Relaxed crystal structures

CsTaTe3 (P63/mmc), relaxed in PBE:
{"group": "P6_3/mmc", "cell": {"a": 8.314, "c": 6.371}, "sites": [["Cs", "2c", "1/3", "2/3", 0.25], ["Ta", "2a", 0, 0, 0], ["Te", "6h", 0.8396, 0.6792, 0.25]]}

IrSbTe (P213), no spin, relaxed in PBE:
{"group": "P2_13", "cell": {"a": 6.485}, "sites": [["Ir", "4a", 1.0019, 1.0019, 1.0019], ["Sb", "4a", 0.6272, 0.6272, 0.6272], ["Te", "4a", 0.3742, 0.3742, 0.3742]]}

LuIrTe (F-43m), relaxed in PBE:
{"group": "F-43m", "cell": {"a": 6.492}, "sites": [["Lu", "4a", 0, 0, 0], ["Te", "4b", 0.5, 0.5, 0.5], ["Ir", "4c", 0.25, 0.25, 0.25]]}

HfRuTe (F-43m), no spin, relaxed in PBE:
{"group": "F-43m", "cell": {"a": 6.298}, "sites": [["Hf", "4a", 0, 0, 0], ["Te", "4b", 0.5, 0.5, 0.5], ["Ru", "4c", 0.25, 0.25, 0.25]]}

TlLuTe2 (R-3m), relaxed in PBE:
{"group": "R-3m", "cell": {"a": 4.393, "c": 24.607}, "sites": [["Tl", "3a", 0, 0, 0], ["Lu", "3b", 0, 0, 0.5], ["Te", "6c", 0, 0, 0.2362]]}

Cs2HfTe3 (Cmcm), relaxed in PBE:
{"group": "Cmcm", "cell": {"a": 19.246, "b": 7.778, "c": 6.998}, "sites": [["Hf", "4a", 0, 0, 0], ["Te", "4c", 0, 0.2926, 0.25], ["Te", "8g", 0.1072, 0.841, 0.25], ["Cs", "8g", 0.1796, 0.2996, 0.25]]}

Cs2HfTe3 (Imma), no spin, relaxed in PBE:
{"group": "Imma", "cell": {"a": 8.549, "b": 6.961, "c": 17.38}, "sites": [["Hf", "4a", 0, 0, 0], ["Te", "4e", 0, 0.25, 0.1355], ["Te", "8i", 0.2384, 0.25, 0.9324], ["Cs", "4e", 0, 0.25, 0.7569], ["Cs", "4e", 0, 0.25, 0.3956]]}

Cs2HfTe3 (Ima2), relaxed in PBE:
{"group": "Ima2", "cell": {"a": 8.565, "b": 17.372, "c": 6.953}, "sites": [["Hf", "4b", 0.25, 0.2529, 0.023], ["Te", "4b", 0.25, 0.3866, 0.2556], ["Te", "8c", 0.4882, 0.1825, 0.2519], ["Cs", "4b", 0.25, 0.0069, 0.2525], ["Cs", "4b", 0.25, 0.6455, 0.2512]]}
